Sr2AgAuAsPO8 (Amm2)

Sr2AgAuAsPO8 was modelled from SrAgAsO4 (Cmcm; itself a constructed crystal) by replacing 50% of the As by P in an ordered pattern, then replacing 50% of the Ag by Au in an ordered pattern.

How was it computed?
Structure relaxed by r2SCAN in our DFT code. Relaxed separately: the hybrid HSE06 (our DFT code) and PBEsol (our DFT code).

Computing times, on virtual CPUs of a shared AMD EPYC server
Method | k-points | One run
r2SCAN (our DFT code) | 5×5×4 | 2 min on 1 CPU
PBEsol (our DFT code) | 5×5×4 | 67 s on 1 CPU
r2SCAN+D3(BJ) (our DFT code) | 5×5×4 | 92 s on 1 CPU
mBEEF (VASP) | 5×5×4 | not given
HSE06 (our DFT code) | 3×3×3 | 2 min on 1 CPU
r2SCAN0+SOC (our DFT code) | 3×3×3 | 3.7 min on 16 CPUs
One run is the wall time to compute the 14-atom cell from scratch, at fixed geometry with those k-points, plus any analysis of its bands, orbitals and charges, which differs between methods. Semilocal runs correct the energies, forces and stresses of HSE06 (our DFT code) and r2SCAN0+SOC (our DFT code) for a coarse k-mesh, and a single run's time leaves them out.

The formation energy's elemental references include orthorhombic P. The HSE06 k-mesh is coarse, which can put its gap about 0.05 eV off.

Where are the atoms?
data_Sr2AgAuAsPO8
_symmetry_space_group_name_H-M 'Amm2'
_symmetry_Int_Tables_number 38
_cell_length_a 6.896
_cell_length_b 6.112
_cell_length_c 9.74
_cell_angle_alpha 90
_cell_angle_beta 90
_cell_angle_gamma 90
loop_
_atom_site_label
_atom_site_fract_x
_atom_site_fract_y
_atom_site_fract_z
O1 0.3043 0 0.7473
O2 0.1809 0 0.258
O3 0 0.2052 0.4462
O4 0.5 0.2761 0.0396
P1 0 0 0.3526
As1 0.5 0 0.6415
Sr1 0.2394 0 0.004
Au1 0 0 0.7048
Ag1 0.5 0 0.311

What does the calculation predict?
Method | Band gap (eV) | Formation energy (eV/atom) | Volume per atom (Å³) | Bulk modulus (GPa)
r2SCAN | 1.51 | −1.997 | 14.66 | n/a
HSE06 | 2.53 | −1.894 | 14.77 | 89
PBEsol | 1.07 | −1.850 | 14.46 | 94

In r2SCAN the gap is indirect; the valence edge is mainly Au d and O p. r2SCAN0 typically makes a semiconductor's gap 0.7 eV too wide. The hybrid r2SCAN0+SOC in our DFT code disagrees on the band gap, giving 3.48 eV.

What is known of its stability?
At 0 K, r2SCAN finds a vibration that is very soft or unstable, though HSE06 finds no imaginary vibration at the zone centre. Its r2SCAN energy of mixing from Sr2Ag2AsPO8 and Sr2Au2AsPO8 in the Amm2 structure is +7 meV/atom.